Relaxed structures from a DFT study of the Al vacancy on Al/Ru-terminated Os2Al3-type Ru2Al3(110)

They can include metastable forms and reference structures, such as a clean host or a free molecule. Learned potentials proposed many of the starting structures, and made any amorphous part.

A slab (Al74Ru50), relaxed in r2SCAN with the first 50 atoms held:
124
Lattice="10.8791 -7.143 0 10.8791 7.143 0 0 0 24" pbc="T T F"
Ru 8.703 -5.631 6.5
Ru 13.055 -5.631 6.5
Al 10.879 -4.373 6.5
Al 4.352 -2.77 6.5
Al 8.703 -2.77 6.5
Al 13.055 -2.77 6.5
Al 17.407 -2.77 6.5
Ru 6.527 -1.512 6.5
Ru 10.879 -1.512 6.5
Ru 15.231 -1.512 6.5
Al 0 0 6.5
Al 4.352 0 6.5
Al 8.703 0 6.5
Al 13.055 0 6.5
Al 17.407 0 6.5
Ru 6.527 1.512 6.5
Ru 10.879 1.512 6.5
Ru 15.231 1.512 6.5
Al 4.352 2.77 6.5
Al 8.703 2.77 6.5
Al 13.055 2.77 6.5
Al 17.407 2.77 6.5
Al 10.879 4.373 6.5
Ru 8.703 5.631 6.5
Ru 13.055 5.631 6.5
Ru 10.879 -5.631 8.676
Al 8.703 -4.373 8.676
Al 13.055 -4.373 8.676
Al 6.527 -2.77 8.676
Al 10.879 -2.77 8.676
Al 15.231 -2.77 8.676
Ru 4.352 -1.512 8.676
Ru 8.703 -1.512 8.676
Ru 13.055 -1.512 8.676
Ru 17.407 -1.512 8.676
Al 2.176 0 8.676
Al 6.527 0 8.676
Al 10.879 0 8.676
Al 15.231 0 8.676
Al 19.582 0 8.676
Ru 4.352 1.512 8.676
Ru 8.703 1.512 8.676
Ru 13.055 1.512 8.676
Ru 17.407 1.512 8.676
Al 6.527 2.77 8.676
Al 10.879 2.77 8.676
Al 15.231 2.77 8.676
Al 8.703 4.373 8.676
Al 13.055 4.373 8.676
Ru 10.879 5.631 8.676
Ru 8.711 -5.63 10.845
Al 10.882 -4.376 10.85
Al 4.358 -2.781 10.833
Al 8.711 -2.771 10.841
Al 17.399 -2.771 10.841
Ru 6.53 -1.512 10.845
Al 0.01 -0.006 10.845
Al 4.342 -0.006 10.845
Al 13.055 0.027 10.791
Ru 6.52 1.513 10.845
Ru 10.872 1.523 10.837
Ru 15.238 1.523 10.837
Al 4.349 2.767 10.85
Al 8.692 2.775 10.836
Al 13.055 2.777 10.832
Al 17.418 2.775 10.836
Al 10.873 4.362 10.833
Ru 8.701 5.631 10.845
Ru 13.055 5.622 10.835
Ru 13.055 -5.607 10.891
Al 13.055 -2.791 10.873
Ru 10.896 -1.514 10.851
Ru 15.214 -1.514 10.851
Al 8.704 -0.003 10.855
Al 17.406 -0.002 10.855
Ru 10.899 -5.646 13.035
Al 8.719 -4.362 13.025
Al 6.539 -2.79 13.023
Al 10.897 -2.77 13.028
Al 15.213 -2.77 13.028
Ru 4.357 -1.552 13
Ru 8.712 -1.538 13.009
Ru 17.398 -1.537 13.009
Ru 13.055 -1.431 12.995
Al 2.176 -0.056 12.986
Al 6.546 -0.012 13.024
Al 10.845 0.032 12.983
Al 15.266 0.032 12.983
Al 19.564 -0.012 13.024
Ru 4.332 1.497 13.035
Ru 8.691 1.541 13.001
Ru 13.055 1.53 12.991
Ru 17.419 1.541 13.001
Al 6.511 2.781 13.025
Al 10.874 2.783 13.022
Al 15.236 2.783 13.022
Al 13.055 4.342 12.999
Al 8.692 4.353 13.023
Ru 10.874 5.591 13
Al 13.055 -4.453 13.237
Ru 8.773 -5.623 15.149
Ru 13.055 -2.732 15.127
Ru 10.898 -1.459 15.119
Ru 15.212 -1.459 15.119
Al 4.445 -0.08 15.068
Al 8.655 0.024 15.107
Al 17.455 0.024 15.107
Ru 6.458 1.52 15.149
Ru 10.875 1.477 15.136
Ru 15.235 1.477 15.136
Ru 13.055 5.585 15.119
Al 10.786 7.064 15.068
Ru 6.557 -1.526 15.152
Al 13.055 0.062 15.168
Al 13.055 2.833 15.245
Ru 8.674 5.616 15.152
Al 10.982 -4.325 15.251
Al 15.128 -4.325 15.251
Al 4.39 -2.849 15.262
Al 8.746 -2.826 15.254
Al 17.364 -2.826 15.253
Al 8.67 2.815 15.253
Al 17.44 2.815 15.253
Al 10.841 4.295 15.262

A slab (Al74Ru50), relaxed in r2SCAN with the first 50 atoms held:
124
Lattice="10.8791 -7.143 0 10.8791 7.143 0 0 0 24" pbc="T T F"
Ru 8.703 -5.631 6.5
Ru 13.055 -5.631 6.5
Al 10.879 -4.373 6.5
Al 4.352 -2.77 6.5
Al 8.703 -2.77 6.5
Al 13.055 -2.77 6.5
Al 17.407 -2.77 6.5
Ru 6.527 -1.512 6.5
Ru 10.879 -1.512 6.5
Ru 15.231 -1.512 6.5
Al 0 0 6.5
Al 4.352 0 6.5
Al 8.703 0 6.5
Al 13.055 0 6.5
Al 17.407 0 6.5
Ru 6.527 1.512 6.5
Ru 10.879 1.512 6.5
Ru 15.231 1.512 6.5
Al 4.352 2.77 6.5
Al 8.703 2.77 6.5
Al 13.055 2.77 6.5
Al 17.407 2.77 6.5
Al 10.879 4.373 6.5
Ru 8.703 5.631 6.5
Ru 13.055 5.631 6.5
Ru 10.879 -5.631 8.676
Al 8.703 -4.373 8.676
Al 13.055 -4.373 8.676
Al 6.527 -2.77 8.676
Al 10.879 -2.77 8.676
Al 15.231 -2.77 8.676
Ru 4.352 -1.512 8.676
Ru 8.703 -1.512 8.676
Ru 13.055 -1.512 8.676
Ru 17.407 -1.512 8.676
Al 2.176 0 8.676
Al 6.527 0 8.676
Al 10.879 0 8.676
Al 15.231 0 8.676
Al 19.582 0 8.676
Ru 4.352 1.512 8.676
Ru 8.703 1.512 8.676
Ru 13.055 1.512 8.676
Ru 17.407 1.512 8.676
Al 6.527 2.77 8.676
Al 10.879 2.77 8.676
Al 15.231 2.77 8.676
Al 8.703 4.373 8.676
Al 13.055 4.373 8.676
Ru 10.879 5.631 8.676
Al 10.872 -4.371 10.827
Al 8.697 -2.774 10.844
Al 13.05 -2.775 10.832
Al 17.411 -2.777 10.842
Ru 6.523 -1.513 10.846
Ru 10.883 -1.511 10.847
Ru 15.223 -1.518 10.835
Al 4.35 0.007 10.845
Al 13.061 0.009 10.819
Ru 6.531 1.518 10.844
Ru 10.889 1.516 10.847
Al 4.352 2.771 10.814
Al 8.709 2.776 10.841
Al 10.885 4.368 10.844
Ru 8.708 5.629 10.844
Ru 13.059 5.632 10.846
Ru 8.694 -5.628 10.851
Ru 13.051 -5.614 10.851
Al 4.351 -2.777 10.853
Al 0.003 -0.002 10.858
Al 8.701 0 10.856
Al 17.402 -0.003 10.852
Ru 15.231 1.517 10.864
Al 13.061 2.77 10.853
Al 17.401 2.77 10.853
Ru 10.867 -5.594 13
Al 8.67 -4.357 13.043
Al 13.046 -4.363 13.044
Al 6.497 -2.753 13.026
Al 10.844 -2.809 13.005
Al 15.265 -2.825 12.97
Ru 4.346 -1.493 13.008
Ru 8.691 -1.535 13.011
Ru 13.055 -1.542 13.031
Ru 17.413 -1.529 13.007
Al 2.167 0.012 13.005
Al 6.532 0.015 13.007
Al 10.85 -0.001 12.998
Al 15.248 -0.033 12.972
Al 19.599 -0.004 13.012
Ru 8.72 1.538 13.006
Ru 13.083 1.492 13.041
Ru 4.351 1.559 12.994
Al 6.555 2.776 13.031
Al 10.899 2.781 13.045
Al 8.715 4.362 13.034
Al 13.075 4.391 13.023
Ru 10.889 5.604 13.011
Ru 17.371 1.528 13.058
Al 15.22 2.761 13.083
Al 10.883 -7.116 15.11
Ru 8.664 -5.661 15.145
Ru 13.045 -5.612 15.143
Ru 10.937 -1.556 15.107
Ru 15.167 -1.625 15.07
Al 17.451 -0.058 15.085
Al 8.734 0.005 15.11
Al 13.025 -0.041 15.135
Al 4.335 0.074 15.114
Ru 6.545 1.487 15.141
Ru 10.932 1.45 15.146
Ru 8.727 5.67 15.146
Al 6.568 -4.266 15.218
Ru 13.026 -2.887 15.2
Ru 6.533 -1.463 15.161
Al 13.012 2.867 15.204
Ru 13.038 5.676 15.161
Al 10.835 -4.35 15.285
Al 8.715 -2.78 15.286
Al 17.455 -2.819 15.274
Al 4.349 -2.605 15.291
Al 4.382 2.818 15.271
Al 8.735 2.793 15.268
Al 10.856 4.344 15.285

A slab (Al74Ru50), relaxed in r2SCAN with the first 50 atoms held:
124
Lattice="10.8791 -7.143 0 10.8791 7.143 0 0 0 24" pbc="T T F"
Ru 8.703 -5.631 6.5
Ru 13.055 -5.631 6.5
Al 10.879 -4.373 6.5
Al 4.352 -2.77 6.5
Al 8.703 -2.77 6.5
Al 13.055 -2.77 6.5
Al 17.407 -2.77 6.5
Ru 6.527 -1.512 6.5
Ru 10.879 -1.512 6.5
Ru 15.231 -1.512 6.5
Al 0 0 6.5
Al 4.352 0 6.5
Al 8.703 0 6.5
Al 13.055 0 6.5
Al 17.407 0 6.5
Ru 6.527 1.512 6.5
Ru 10.879 1.512 6.5
Ru 15.231 1.512 6.5
Al 4.352 2.77 6.5
Al 8.703 2.77 6.5
Al 13.055 2.77 6.5
Al 17.407 2.77 6.5
Al 10.879 4.373 6.5
Ru 8.703 5.631 6.5
Ru 13.055 5.631 6.5
Ru 10.879 -5.631 8.676
Al 8.703 -4.373 8.676
Al 13.055 -4.373 8.676
Al 6.527 -2.77 8.676
Al 10.879 -2.77 8.676
Al 15.231 -2.77 8.676
Ru 4.352 -1.512 8.676
Ru 8.703 -1.512 8.676
Ru 13.055 -1.512 8.676
Ru 17.407 -1.512 8.676
Al 2.176 0 8.676
Al 6.527 0 8.676
Al 10.879 0 8.676
Al 15.231 0 8.676
Al 19.582 0 8.676
Ru 4.352 1.512 8.676
Ru 8.703 1.512 8.676
Ru 13.055 1.512 8.676
Ru 17.407 1.512 8.676
Al 6.527 2.77 8.676
Al 10.879 2.77 8.676
Al 15.231 2.77 8.676
Al 8.703 4.373 8.676
Al 13.055 4.373 8.676
Ru 10.879 5.631 8.676
Ru 8.71 -5.638 10.841
Al 10.88 -4.38 10.834
Al 4.361 -2.776 10.824
Al 8.709 -2.771 10.835
Al 13.048 -2.781 10.838
Ru 6.532 -1.514 10.845
Ru 10.886 -1.508 10.834
Al 4.352 -0.001 10.849
Al 13.057 0.021 10.798
Al 17.401 -0.005 10.85
Ru 10.874 1.522 10.838
Ru 15.241 1.512 10.83
Al 8.693 2.776 10.842
Al 13.059 2.778 10.838
Al 17.419 2.771 10.835
Al 10.876 4.357 10.838
Ru 13.057 5.615 10.842
Ru 13.062 -5.615 10.858
Al 17.403 -2.766 10.856
Ru 15.215 -1.538 10.896
Al 8.699 0.003 10.852
Ru 6.517 1.519 10.852
Al 4.351 2.795 10.882
Ru 8.7 5.624 10.854
Al 10.89 7.134 10.853
Ru 10.883 -5.632 12.996
Al 8.71 -4.366 13.013
Al 6.538 -2.791 13.013
Al 10.867 -2.791 13.002
Ru 4.356 -1.571 12.999
Ru 8.709 -1.538 12.999
Ru 13.03 -1.459 12.998
Al 2.171 -0.057 12.979
Al 6.528 -0.013 13.028
Al 10.838 0.02 12.974
Al 15.248 0.04 12.982
Al 19.605 -0.005 13.032
Ru 4.339 1.484 13.021
Ru 8.693 1.535 13.008
Ru 13.062 1.51 12.989
Ru 17.425 1.529 13.001
Al 6.493 2.758 13.021
Al 10.879 2.769 13.04
Al 15.236 2.78 12.992
Al 8.691 4.343 13.04
Al 13.055 4.33 13.026
Ru 10.879 5.575 13.007
Al 13.049 -4.442 13.089
Ru 17.38 -1.525 13.066
Al 15.206 -2.731 13.212
Ru 13.173 -2.883 15.028
Ru 6.55 -1.549 15.149
Ru 10.982 -1.491 15.091
Al 4.41 -0.071 15.101
Al 8.684 -0.024 15.096
Al 13.121 0.023 15.1
Al 17.542 0.068 15.086
Ru 2.165 1.288 15.139
Ru 10.89 1.412 15.136
Ru 15.271 1.535 15.117
Al 10.85 7.093 15.096
Ru 8.787 -5.591 15.153
Al 8.796 -2.823 15.24
Ru 6.514 1.525 15.175
Al 6.581 4.243 15.206
Al 15.239 4.272 15.239
Ru 8.693 5.625 15.159
Ru 13.072 5.602 15.151
Al 6.603 -4.299 15.254
Al 11.047 -4.326 15.251
Al 4.264 2.656 15.345
Al 8.756 2.776 15.273
Al 13.034 2.793 15.256
Al 10.885 4.305 15.273

A slab (Al74Ru50), relaxed in r2SCAN with the first 50 atoms held:
124
Lattice="10.8791 -7.143 0 10.8791 7.143 0 0 0 24" pbc="T T F"
Ru 8.703 -5.631 6.5
Ru 13.055 -5.631 6.5
Al 10.879 -4.373 6.5
Al 4.352 -2.77 6.5
Al 8.703 -2.77 6.5
Al 13.055 -2.77 6.5
Al 17.407 -2.77 6.5
Ru 6.527 -1.512 6.5
Ru 10.879 -1.512 6.5
Ru 15.231 -1.512 6.5
Al 0 0 6.5
Al 4.352 0 6.5
Al 8.703 0 6.5
Al 13.055 0 6.5
Al 17.407 0 6.5
Ru 6.527 1.512 6.5
Ru 10.879 1.512 6.5
Ru 15.231 1.512 6.5
Al 4.352 2.77 6.5
Al 8.703 2.77 6.5
Al 13.055 2.77 6.5
Al 17.407 2.77 6.5
Al 10.879 4.373 6.5
Ru 8.703 5.631 6.5
Ru 13.055 5.631 6.5
Ru 10.879 -5.631 8.676
Al 8.703 -4.373 8.676
Al 13.055 -4.373 8.676
Al 6.527 -2.77 8.676
Al 10.879 -2.77 8.676
Al 15.231 -2.77 8.676
Ru 4.352 -1.512 8.676
Ru 8.703 -1.512 8.676
Ru 13.055 -1.512 8.676
Ru 17.407 -1.512 8.676
Al 2.176 0 8.676
Al 6.527 0 8.676
Al 10.879 0 8.676
Al 15.231 0 8.676
Al 19.582 0 8.676
Ru 4.352 1.512 8.676
Ru 8.703 1.512 8.676
Ru 13.055 1.512 8.676
Ru 17.407 1.512 8.676
Al 6.527 2.77 8.676
Al 10.879 2.77 8.676
Al 15.231 2.77 8.676
Al 8.703 4.373 8.676
Al 13.055 4.373 8.676
Ru 10.879 5.631 8.676
Ru 8.708 -5.625 10.843
Al 10.885 -4.372 10.828
Al 4.347 -2.777 10.835
Al 8.707 -2.776 10.838
Al 13.061 -2.774 10.84
Ru 6.526 -1.517 10.831
Ru 10.892 -1.513 10.846
Ru 15.227 -1.513 10.849
Al 4.355 -0.003 10.85
Al 8.694 -0.003 10.847
Al 13.057 0.012 10.824
Al 17.409 0.005 10.845
Ru 10.869 1.514 10.845
Ru 15.229 1.518 10.839
Al 4.357 2.769 10.842
Al 13.049 2.773 10.842
Al 17.408 2.775 10.826
Al 10.873 4.368 10.843
Ru 8.7 5.628 10.846
Ru 13.05 5.631 10.844
Ru 13.065 -5.617 10.86
Al 17.408 -2.779 10.861
Ru 6.526 1.521 10.871
Al 8.697 2.769 10.855
Al 10.879 7.141 10.857
Ru 10.891 -5.596 13.001
Al 8.693 -4.363 13.023
Al 6.519 -2.791 12.995
Al 10.855 -2.81 13.005
Al 15.283 -2.777 13.008
Ru 4.342 -1.538 12.998
Ru 8.701 -1.534 13.001
Ru 13.061 -1.541 13.037
Ru 17.414 -1.49 13.013
Al 2.16 -0.009 13.015
Al 6.523 -0.035 12.983
Al 10.877 0 12.997
Al 15.242 0.023 12.995
Al 19.593 0.017 13.01
Ru 4.373 1.531 13.05
Ru 13.046 1.506 12.995
Ru 17.399 1.552 12.994
Al 10.87 2.777 13.042
Al 15.214 2.781 13.024
Al 8.689 4.391 13.028
Al 13.046 4.359 13.023
Ru 10.877 5.605 13.008
Al 13.066 -4.354 13.067
Ru 8.682 1.512 13.054
Al 6.543 2.756 13.109
Al 10.902 -7.113 15.108
Ru 8.705 -5.633 15.14
Ru 10.964 -1.557 15.108
Ru 6.517 -1.534 15.108
Ru 15.165 -1.511 15.118
Al 4.266 -0.055 15.07
Al 8.784 -0.076 15.076
Al 17.404 0.063 15.111
Ru 15.217 1.492 15.141
Ru 13.033 5.643 15.145
Ru 13.091 -5.629 15.158
Ru 13.054 -2.848 15.221
Al 13.055 0.029 15.174
Ru 10.857 1.458 15.15
Al 17.399 2.837 15.245
Al 4.358 2.857 15.221
Al 8.739 2.857 15.208
Ru 8.728 5.684 15.162
Al 10.891 -4.345 15.285
Al 4.32 -2.835 15.263
Al 8.726 -2.828 15.258
Al 17.413 -2.602 15.307
Al 13.028 2.809 15.251
Al 10.887 4.341 15.275

A slab (Al74Ru50), relaxed in r2SCAN with the first 50 atoms held:
124
Lattice="10.8791 -7.143 0 10.8791 7.143 0 0 0 24" pbc="T T F"
Ru 8.703 -5.631 6.5
Ru 13.055 -5.631 6.5
Al 10.879 -4.373 6.5
Al 4.352 -2.77 6.5
Al 8.703 -2.77 6.5
Al 13.055 -2.77 6.5
Al 17.407 -2.77 6.5
Ru 6.527 -1.512 6.5
Ru 10.879 -1.512 6.5
Ru 15.231 -1.512 6.5
Al 0 0 6.5
Al 4.352 0 6.5
Al 8.703 0 6.5
Al 13.055 0 6.5
Al 17.407 0 6.5
Ru 6.527 1.512 6.5
Ru 10.879 1.512 6.5
Ru 15.231 1.512 6.5
Al 4.352 2.77 6.5
Al 8.703 2.77 6.5
Al 13.055 2.77 6.5
Al 17.407 2.77 6.5
Al 10.879 4.373 6.5
Ru 8.703 5.631 6.5
Ru 13.055 5.631 6.5
Ru 10.879 -5.631 8.676
Al 8.703 -4.373 8.676
Al 13.055 -4.373 8.676
Al 6.527 -2.77 8.676
Al 10.879 -2.77 8.676
Al 15.231 -2.77 8.676
Ru 4.352 -1.512 8.676
Ru 8.703 -1.512 8.676
Ru 13.055 -1.512 8.676
Ru 17.407 -1.512 8.676
Al 2.176 0 8.676
Al 6.527 0 8.676
Al 10.879 0 8.676
Al 15.231 0 8.676
Al 19.582 0 8.676
Ru 4.352 1.512 8.676
Ru 8.703 1.512 8.676
Ru 13.055 1.512 8.676
Ru 17.407 1.512 8.676
Al 6.527 2.77 8.676
Al 10.879 2.77 8.676
Al 15.231 2.77 8.676
Al 8.703 4.373 8.676
Al 13.055 4.373 8.676
Ru 10.879 5.631 8.676
Ru 8.704 -5.625 10.848
Al 10.877 -4.369 10.837
Al 4.353 -2.773 10.836
Al 8.702 -2.773 10.841
Al 17.407 -2.773 10.841
Ru 6.527 -1.517 10.846
Ru 10.877 -1.516 10.835
Ru 15.233 -1.516 10.835
Ru 6.526 1.518 10.848
Ru 10.88 1.516 10.845
Ru 15.23 1.516 10.845
Al 4.354 2.774 10.837
Al 8.704 2.772 10.842
Al 13.055 2.774 10.828
Al 17.406 2.772 10.842
Al 10.878 4.37 10.836
Ru 8.703 5.626 10.846
Ru 13.055 5.63 10.838
Al 10.883 -7.139 10.852
Ru 13.055 -5.6 10.866
Al 13.055 -2.786 10.864
Al 4.348 0.004 10.852
Al 8.704 -0.001 10.855
Al 13.055 -0.011 10.868
Al 17.406 -0.001 10.856
Ru 10.896 -5.606 13.011
Al 8.712 -4.37 13.03
Al 6.535 -2.78 13.027
Al 10.882 -2.758 13.008
Al 15.228 -2.758 13.008
Ru 4.354 -1.543 13.005
Ru 8.704 -1.536 13.005
Ru 13.055 -1.509 13
Ru 17.405 -1.536 13.005
Al 2.176 -0.003 12.978
Al 6.526 0 13.018
Al 10.875 0.008 13.012
Al 15.235 0.008 13.012
Al 19.584 -0.001 13.018
Ru 4.334 1.537 13.011
Ru 8.701 1.536 13.014
Ru 17.409 1.536 13.014
Ru 13.055 1.567 12.997
Al 6.519 2.773 13.03
Al 10.873 2.786 13.026
Al 15.237 2.786 13.026
Al 8.695 4.363 13.027
Al 13.055 4.36 13.011
Ru 10.877 5.6 13.005
Al 13.055 -4.298 13.165
Ru 10.915 -1.521 15.122
Ru 15.195 -1.521 15.122
Al 4.409 -0.02 15.082
Al 8.747 -0.033 15.093
Al 13.055 0.012 15.061
Al 17.363 -0.033 15.093
Al 21.7 -0.02 15.082
Ru 13.055 5.644 15.139
Ru 8.702 -5.644 15.155
Al 10.969 -4.304 15.211
Al 15.141 -4.304 15.211
Al 8.741 -2.841 15.25
Al 17.369 -2.841 15.25
Ru 6.549 -1.508 15.154
Ru 2.176 1.324 15.151
Ru 6.528 1.499 15.155
Ru 10.889 1.513 15.154
Ru 15.22 1.513 15.154
Al 13.055 2.852 15.235
Ru 8.682 5.635 15.154
Al 4.362 -2.827 15.253
Al 8.694 2.824 15.259
Al 17.416 2.824 15.259
Al 10.868 4.316 15.253

A slab (Al74Ru50), relaxed in r2SCAN with the first 50 atoms held:
124
Lattice="10.8791 -7.143 0 10.8791 7.143 0 0 0 24" pbc="T T F"
Ru 8.703 -5.631 6.5
Ru 13.055 -5.631 6.5
Al 10.879 -4.373 6.5
Al 4.352 -2.77 6.5
Al 8.703 -2.77 6.5
Al 13.055 -2.77 6.5
Al 17.407 -2.77 6.5
Ru 6.527 -1.512 6.5
Ru 10.879 -1.512 6.5
Ru 15.231 -1.512 6.5
Al 0 0 6.5
Al 4.352 0 6.5
Al 8.703 0 6.5
Al 13.055 0 6.5
Al 17.407 0 6.5
Ru 6.527 1.512 6.5
Ru 10.879 1.512 6.5
Ru 15.231 1.512 6.5
Al 4.352 2.77 6.5
Al 8.703 2.77 6.5
Al 13.055 2.77 6.5
Al 17.407 2.77 6.5
Al 10.879 4.373 6.5
Ru 8.703 5.631 6.5
Ru 13.055 5.631 6.5
Ru 10.879 -5.631 8.676
Al 8.703 -4.373 8.676
Al 13.055 -4.373 8.676
Al 6.527 -2.77 8.676
Al 10.879 -2.77 8.676
Al 15.231 -2.77 8.676
Ru 4.352 -1.512 8.676
Ru 8.703 -1.512 8.676
Ru 13.055 -1.512 8.676
Ru 17.407 -1.512 8.676
Al 2.176 0 8.676
Al 6.527 0 8.676
Al 10.879 0 8.676
Al 15.231 0 8.676
Al 19.582 0 8.676
Ru 4.352 1.512 8.676
Ru 8.703 1.512 8.676
Ru 13.055 1.512 8.676
Ru 17.407 1.512 8.676
Al 6.527 2.77 8.676
Al 10.879 2.77 8.676
Al 15.231 2.77 8.676
Al 8.703 4.373 8.676
Al 13.055 4.373 8.676
Ru 10.879 5.631 8.676
Ru 8.699 -5.624 10.833
Ru 13.059 -5.624 10.832
Al 4.354 -2.773 10.838
Al 8.705 -2.778 10.84
Al 13.053 -2.778 10.841
Al 17.404 -2.773 10.838
Ru 6.532 -1.517 10.848
Ru 15.227 -1.517 10.848
Ru 6.532 1.517 10.848
Ru 15.227 1.518 10.848
Al 4.354 2.773 10.838
Al 8.705 2.778 10.841
Al 13.053 2.778 10.84
Al 17.404 2.773 10.838
Ru 8.699 5.624 10.833
Ru 13.059 5.624 10.833
Al 10.879 -4.379 10.868
Ru 10.879 -1.525 10.854
Al 0 0 10.862
Al 4.357 0 10.852
Al 8.708 0 10.86
Al 13.05 0 10.86
Al 17.401 0 10.852
Ru 10.879 1.525 10.854
Al 10.879 4.379 10.868
Al 2.172 0 12.949
Al 19.586 0 12.948
Ru 10.879 -5.609 13.028
Al 8.703 -4.385 13.032
Al 13.056 -4.385 13.033
Al 6.531 -2.788 13.025
Al 15.227 -2.788 13.025
Ru 4.363 -1.539 13.004
Ru 8.709 -1.547 13.014
Ru 13.049 -1.547 13.014
Ru 17.395 -1.539 13.004
Al 6.543 0 13.026
Al 10.879 0 13.017
Al 15.215 0 13.027
Ru 4.363 1.539 13.004
Ru 8.709 1.547 13.014
Ru 13.049 1.547 13.014
Ru 17.395 1.54 13.004
Al 6.531 2.788 13.024
Al 15.227 2.788 13.025
Al 8.703 4.386 13.033
Al 13.056 4.385 13.032
Ru 10.879 5.61 13.029
Al 10.879 -2.8 13.058
Al 10.879 2.8 13.058
Ru 2.19 -1.363 15.106
Ru 19.567 -1.363 15.106
Al 4.46 0 15.077
Al 8.704 0 15.096
Al 13.055 0 15.097
Al 17.297 0 15.077
Ru 2.19 1.363 15.106
Ru 19.569 1.363 15.105
Al 4.324 -2.806 15.243
Al 17.434 -2.806 15.243
Ru 6.555 -1.533 15.159
Ru 10.879 -1.481 15.162
Ru 15.203 -1.533 15.16
Ru 6.555 1.533 15.159
Ru 10.879 1.481 15.162
Ru 15.203 1.533 15.16
Al 4.324 2.805 15.243
Al 17.435 2.806 15.242
Al 10.88 -4.408 15.264
Al 8.743 -2.832 15.269
Al 13.016 -2.832 15.269
Al 8.743 2.832 15.269
Al 13.015 2.832 15.269
Al 10.879 4.408 15.265
